Relaxed structures from a DFT study of an O vacancy near the interface of Si4O5N2 on Si(001)

They can include metastable forms and reference structures, such as a clean host or a free molecule. Learned potentials proposed many of the starting structures, and made any amorphous part.

A reaction's end (H9N23O53Si154), relaxed in HSE06:
239
Lattice="11.5491 0 0 0 11.5491 0 -0.5436 -0.5228 28.8671" pbc="T T T"
O 10.92 7.269 0.132
O 3.302 11.32 0.338
O 0.398 11.357 0.326
Si 9.309 3.819 0.545
Si 10.306 11.41 0.522
O 5.152 6.035 0.611
Si 4.943 11.249 0.624
Si 2.198 3.571 0.671
Si 4.578 7.544 0.674
Si 5.174 3.291 0.826
Si 9.486 7.441 0.981
Si 2.28 7.592 1.042
Si 1.85 11.357 1.138
Si 9.573 1.787 1.824
O 5.559 8.081 1.856
Si 5.472 5.239 2.047
Si 9.568 9.568 1.97
Si 5.483 1.462 2.134
Si 1.81 5.531 2.051
Si 1.851 1.835 2.248
Si 9.399 5.507 2.206
Si 5.54 9.672 2.296
Si 1.825 9.432 2.4
Si 7.587 1.727 3.265
Si 11.363 1.868 3.424
Si 7.409 5.602 3.41
Si 11.409 5.564 3.437
Si 7.627 9.656 3.396
Si 3.663 5.571 3.528
Si 11.345 9.461 3.533
Si 3.709 1.732 3.646
Si 3.7 9.581 3.755
Si 7.505 3.655 4.741
Si 7.509 7.612 4.705
Si 7.591 -0.057 4.824
Si 11.361 7.504 4.825
Si 11.368 11.46 4.798
Si 3.711 3.695 4.932
Si 11.383 3.712 4.872
Si 3.709 7.527 4.889
Si 3.652 -0.088 5.072
Si 9.411 7.546 6.147
Si 5.672 -0.104 6.239
Si 9.481 -0.087 6.207
Si 1.753 3.697 6.248
Si 5.657 3.686 6.231
Si 9.419 3.712 6.175
Si 1.742 7.548 6.197
Si 5.655 7.57 6.194
Si 1.673 -0.097 6.268
Si 1.714 9.49 7.545
Si 9.448 9.496 7.521
Si 1.73 1.8 7.629
Si 5.641 1.786 7.619
Si 9.458 1.811 7.591
Si 1.752 5.644 7.588
Si 5.658 5.644 7.564
Si 9.424 5.646 7.55
Si 5.63 9.498 7.564
Si 3.686 1.778 8.939
Si 3.705 5.656 8.925
Si 11.36 5.655 8.934
Si 3.656 9.517 8.878
Si 7.547 9.515 8.929
Si 11.363 9.508 8.914
Si 7.548 1.789 8.98
Si 11.37 1.804 8.977
Si 7.542 5.655 8.963
Si -0.168 -0.14 10.326
Si 3.662 -0.148 10.295
Si -0.168 3.728 10.309
Si 3.692 3.708 10.277
Si 7.536 3.724 10.309
Si -0.168 7.611 10.282
Si 3.665 7.62 10.262
Si 7.539 7.606 10.296
Si 7.533 -0.138 10.35
Si 9.472 7.637 11.642
Si 5.586 7.685 11.618
Si 1.767 -0.145 11.704
Si 5.56 -0.137 11.681
Si 9.472 -0.13 11.71
Si 1.775 3.701 11.651
Si 5.602 3.726 11.651
Si 9.458 3.7 11.652
Si 1.753 7.59 11.664
Si 5.533 5.737 12.879
Si 9.516 5.672 12.893
Si 5.559 1.792 13.023
Si 1.764 5.63 12.985
Si 1.747 1.794 13.063
Si 9.453 1.802 13.065
Si 1.804 9.486 13.098
Si 5.612 9.54 13.125
Si 9.464 9.511 13.1
Si 7.524 5.809 14.053
Si -0.172 5.535 14.322
Si 3.685 5.735 14.348
Si 7.482 1.742 14.376
Si 3.668 1.873 14.442
Si -0.139 9.437 14.439
Si -0.177 1.773 14.45
Si 3.709 9.472 14.547
Si 7.556 9.642 14.517
Si 7.319 3.877 15.271
Si 7.524 7.574 15.604
Si -0.054 7.432 15.682
Si -0.193 -0.187 15.793
Si 3.736 -0.061 15.784
Si 3.592 3.869 15.771
Si -0.254 3.681 15.853
Si 7.621 0 16.049
Si 3.69 7.51 15.95
Si 9.051 3.864 16.732
Si 5.622 4.469 16.788
Si 9.482 7.093 16.781
Si 1.75 0.225 16.974
H 1.733 1.721 16.994
Si 5.768 6.822 16.955
Si 1.695 4.446 17.126
Si 1.71 6.997 17.226
Si 5.57 -0.022 17.282
N 9.237 5.438 17.393
Si 9.676 -0.056 17.472
O 8.286 2.757 17.759
O 5.357 10.118 18.155
O 6.037 3.948 18.331
N 5.63 1.343 18.417
N 9.798 7.599 18.432
O 9.501 10.187 18.422
O 1.9 3.62 18.527
O 6.286 6.985 18.512
O 10.202 1.083 18.554
Si 6.889 2.588 18.59
Si 9.66 5.97 18.935
Si 1.83 -0.102 19.283
O 11.051 5.317 19.441
Si 1.783 8.24 19.41
O 3.393 8.64 19.403
Si 9.406 8.915 19.417
Si 4.407 9.913 19.478
N 3.541 -0.137 19.58
H 4.65 5.002 19.646
Si 4.515 1.289 19.774
N 3.881 5.638 19.813
N 1.031 1.417 19.932
Si 7.149 7.075 19.88
N 1.158 9.892 19.868
Si 10.86 1.25 20.045
Si 1.883 2.978 20.009
H 4.279 6.553 19.962
N 7.815 8.668 19.996
O 7.384 2.301 20.095
N 8.454 5.909 20.119
O 1.272 7.045 20.486
N 3.451 2.483 20.557
H 3.467 5.359 20.692
O 5.388 9.648 20.737
O 7.522 -0.319 20.801
Si 0.399 5.64 20.756
O 10.39 8.966 20.751
O 10.639 -0.098 20.893
O 10.142 2.409 20.927
H 6.164 6.885 20.945
O 1.281 4.239 20.954
Si 6.987 9.723 21.039
Si -0.04 10.106 21.104
Si 7.021 1.17 21.22
N 5.343 1.135 21.322
Si 8.998 5.626 21.72
N 10.736 5.858 21.999
H 2.89 0.473 22.074
Si 3.855 1.573 22.057
O 8.628 4.127 22.192
Si 9.232 2.636 22.268
O 7.959 1.637 22.448
O 8.078 6.668 22.551
O 7.265 9.24 22.572
O 0.667 10.299 22.57
Si 7.202 7.794 23.3
O 5.619 7.398 23.363
O 3.935 2.02 23.623
O 10.123 2.438 23.59
H 1.201 4.685 23.72
Si 10.945 6.154 23.69
O 10.785 7.735 24.049
Si 1.029 10.846 24.086
H 7.065 4.361 24.341
N 0.842 5.445 24.28
O 3.225 8.068 24.331
O 2.511 -0.078 24.359
O 9.628 5.533 24.427
O 0.024 0.492 24.491
Si 4.703 7.496 24.693
Si 3.581 1.025 24.903
Si 10.505 1.62 24.923
N 7.81 7.743 24.901
N 0.878 9.46 25.081
N 7.102 4.946 25.163
Si 8.372 6.085 25.295
Si 10.907 8.734 25.327
O 4.913 0.256 25.409
O 4.603 6.019 25.385
Si 2.187 8.474 25.528
O 9.782 9.88 25.459
O 9.247 0.886 25.628
N 5.365 8.614 25.821
Si 1.333 5.52 25.936
O -0.46 2.701 25.966
Si 7.047 8.826 26.026
N 7.27 10.547 26.032
O 3.046 1.941 26.123
Si 5.736 5.137 26.172
O 1.798 7.045 26.189
Si 8.904 10.99 26.267
O 2.462 4.443 26.364
Si 5.921 -0.089 26.651
O 10.907 7.879 26.692
O 2.94 9.342 26.651
N 5.094 3.669 26.797
N 8.869 6.158 26.916
Si 3.399 3.281 27.004
N -0.013 5.215 26.975
Si 4.438 9.092 27.174
O 6.464 1.292 27.302
Si -0.398 3.572 27.324
O 6.303 6.02 27.421
Si 10.461 6.485 27.398
O 7.45 8.371 27.537
Si 6.061 2.743 27.935
Si 7.636 6.791 27.93
N 5.079 10.535 27.874
O 9.221 10.985 27.86
O 9.838 3.53 28.229
O 4.373 7.896 28.24
O 0.691 2.84 28.25
O 7.403 3.422 28.518
H 1.216 7.292 28.55
N 3.177 2.997 28.721

A reaction's end (H9N23O53Si154), relaxed in HSE06:
239
Lattice="11.5491 0 0 0 11.5491 0 -0.5436 -0.5228 28.8671" pbc="T T T"
O 10.922 7.301 0.163
O 0.394 11.348 0.321
O 3.306 11.324 0.351
Si 10.302 11.419 0.512
Si 2.192 3.555 0.641
Si 9.3 3.834 0.598
O 5.147 6.025 0.618
Si 4.945 11.252 0.646
Si 4.572 7.532 0.69
Si 5.18 3.285 0.833
Si 9.484 7.447 1.007
Si 2.272 7.58 1.046
Si 1.845 11.349 1.136
Si 9.566 1.783 1.832
O 5.552 8.069 1.873
Si 1.792 5.512 2.032
Si 9.555 9.578 1.969
Si 5.481 1.46 2.146
Si 5.463 5.231 2.055
Si 1.838 1.831 2.232
Si 9.373 5.518 2.241
Si 5.532 9.661 2.307
Si 1.816 9.422 2.395
Si 7.583 1.718 3.27
Si 11.358 1.857 3.421
Si 7.386 5.602 3.429
Si 11.402 5.551 3.434
Si 7.619 9.65 3.397
Si 3.642 5.553 3.517
Si 11.336 9.453 3.524
Si 3.693 1.723 3.637
Si 3.686 9.566 3.753
Si 7.497 3.644 4.74
Si 7.496 7.608 4.709
Si 7.583 -0.068 4.823
Si 11.355 7.492 4.813
Si 11.366 11.446 4.787
Si 3.699 3.68 4.924
Si 11.378 3.699 4.867
Si 3.695 7.509 4.878
Si 3.639 11.449 5.059
Si 9.406 7.525 6.133
Si 9.479 -0.11 6.192
Si 1.746 3.678 6.241
Si 5.646 3.665 6.22
Si 9.414 3.694 6.166
Si 1.734 7.529 6.186
Si 5.638 7.552 6.184
Si 5.658 11.424 6.222
Si 1.665 11.432 6.258
Si 5.649 5.623 7.549
Si 9.419 5.625 7.537
Si 1.709 9.469 7.532
Si 5.616 9.478 7.548
Si 9.447 9.472 7.501
Si 1.724 1.776 7.615
Si 5.629 1.761 7.596
Si 9.457 1.786 7.569
Si 1.745 5.625 7.576
Si 3.68 1.749 8.919
Si 7.542 1.748 8.941
Si 3.699 5.63 8.91
Si 7.535 5.626 8.943
Si 11.354 5.63 8.918
Si 3.649 9.492 8.864
Si 7.542 9.482 8.897
Si 11.358 9.48 8.895
Si 11.365 1.775 8.957
Si 3.662 7.593 10.245
Si -0.173 -0.17 10.302
Si 3.661 -0.174 10.277
Si 7.531 -0.175 10.31
Si -0.173 3.697 10.282
Si 3.687 3.676 10.253
Si 7.529 3.675 10.262
Si -0.171 7.584 10.263
Si 7.536 7.58 10.269
Si 5.572 -0.176 11.646
Si 9.443 3.646 11.604
Si 1.77 3.662 11.622
Si 5.608 3.675 11.609
Si 1.75 7.556 11.644
Si 9.466 7.605 11.617
Si 5.587 7.657 11.594
Si 1.763 -0.178 11.676
Si 9.461 -0.17 11.673
Si 9.491 5.615 12.829
Si 5.556 5.687 12.818
Si 5.574 1.745 12.988
Si 1.742 1.756 13.034
Si 9.447 1.756 13.027
Si 1.762 5.587 12.955
Si 1.804 9.455 13.069
Si 5.615 9.513 13.103
Si 9.456 9.482 13.073
Si 7.526 5.788 14.023
Si -0.209 5.452 14.243
Si 3.721 5.657 14.274
Si -0.189 1.702 14.413
Si 7.49 1.731 14.351
Si 3.678 1.792 14.389
Si -0.143 9.403 14.4
Si 3.709 9.446 14.517
Si 7.556 9.626 14.503
Si 7.34 3.866 15.254
Si -0.099 7.357 15.56
Si 7.541 7.552 15.583
Si 3.644 3.774 15.691
Si -0.189 -0.239 15.787
Si 3.711 -0.1 15.788
Si -0.272 3.606 15.798
Si 3.748 7.443 15.841
Si 7.625 0.002 16.024
Si 9.067 3.875 16.727
Si 5.633 4.44 16.766
Si 9.498 7.094 16.781
Si 1.743 6.717 16.865
Si 5.786 6.789 16.93
Si 1.73 0.175 17.018
H 1.711 1.674 17
Si 1.728 4.288 16.983
Si 5.571 -0.001 17.25
N 9.269 5.441 17.403
Si 9.677 -0.035 17.454
O 8.298 2.767 17.741
O 5.355 10.133 18.112
H 1.553 7.294 18.204
O 6.042 3.952 18.315
N 5.644 1.358 18.393
N 9.787 7.635 18.427
O 9.465 10.236 18.432
O 10.238 1.136 18.492
O 1.998 3.704 18.501
O 6.272 6.962 18.493
Si 6.901 2.599 18.572
Si 9.675 6.003 18.944
O 3.286 8.765 19.33
Si 1.82 -0.025 19.365
Si 9.384 8.954 19.42
Si 4.393 9.961 19.42
O 11.077 5.384 19.451
N 3.552 -0.071 19.553
Si 4.535 1.338 19.758
N 1.029 1.526 19.923
Si 7.126 7.063 19.871
Si 10.852 1.374 19.996
Si 1.923 3.06 19.991
N 7.789 8.664 19.989
O 7.41 2.297 20.067
N 8.466 5.927 20.126
N 1.174 10.095 20.169
Si 2.064 8.583 20.444
N 3.477 2.535 20.547
O 1.306 7.087 20.484
O 5.364 9.68 20.691
O 7.515 -0.322 20.808
Si 0.428 5.709 20.762
O 10.336 9.103 20.773
O 10.535 0.068 20.875
O 10.144 2.553 20.866
O 1.334 4.322 20.926
H 6.128 6.851 20.924
Si 6.957 9.725 21.024
Si 7.043 1.182 21.205
Si -0.173 10.294 21.222
N 5.362 1.174 21.308
Si 9.013 5.657 21.731
Si 3.879 1.62 22.043
N 10.756 5.903 22.012
N 2.627 8.684 22.006
H 2.906 0.521 22.055
Si 9.262 2.674 22.245
O 8.65 4.165 22.239
H 3.149 9.477 22.337
O 7.997 1.662 22.416
O 8.076 6.693 22.557
H 2.828 7.873 22.557
O 7.208 9.241 22.564
O 0.348 10.513 22.753
Si 7.191 7.804 23.314
O 5.612 7.39 23.417
O 10.183 2.395 23.541
O 3.961 2.031 23.621
Si 10.967 6.195 23.705
H 1.234 4.736 23.756
O 10.807 7.773 24.073
Si 0.973 10.931 24.209
O 2.503 -0.051 24.345
N 0.866 5.496 24.312
H 7.084 4.387 24.353
O 9.651 5.568 24.439
O 3.251 8.041 24.463
O 0.086 0.602 24.779
Si 4.735 7.479 24.774
Si 3.584 1.043 24.899
N 7.821 7.761 24.913
Si 10.464 1.686 24.964
N 0.891 9.496 25.142
N 7.131 4.954 25.187
Si 8.394 6.104 25.311
Si 10.91 8.772 25.35
O 4.897 0.254 25.429
O 4.627 5.999 25.439
O 9.79 9.927 25.451
O 9.182 0.926 25.599
Si 2.187 8.507 25.612
N 5.389 8.613 25.872
O 10.911 2.84 25.988
Si 1.343 5.556 25.977
N 7.268 10.555 26.041
O 3.047 1.972 26.108
Si 7.069 8.835 26.052
Si 5.772 5.124 26.207
O 1.782 7.082 26.266
Si 8.895 11.027 26.257
O 2.478 4.476 26.389
Si 5.917 -0.089 26.663
O 10.885 7.929 26.723
O 2.959 9.381 26.711
N 5.112 3.663 26.815
N 8.887 6.172 26.933
Si 3.409 3.295 27.008
N 0.005 5.263 27.019
Si 4.458 9.099 27.217
O 6.468 1.288 27.31
Si -0.416 3.634 27.366
Si 10.469 6.527 27.428
O 6.327 6.013 27.456
O 7.479 8.379 27.559
O 9.227 11.029 27.848
N 5.101 10.539 27.907
Si 6.077 2.736 27.951
Si 7.655 6.797 27.953
O 0.717 2.836 28.186
O 4.38 7.889 28.263
O 9.902 3.628 28.378
O 7.441 3.402 28.498
H 1.219 7.295 28.555
N 3.187 2.988 28.721
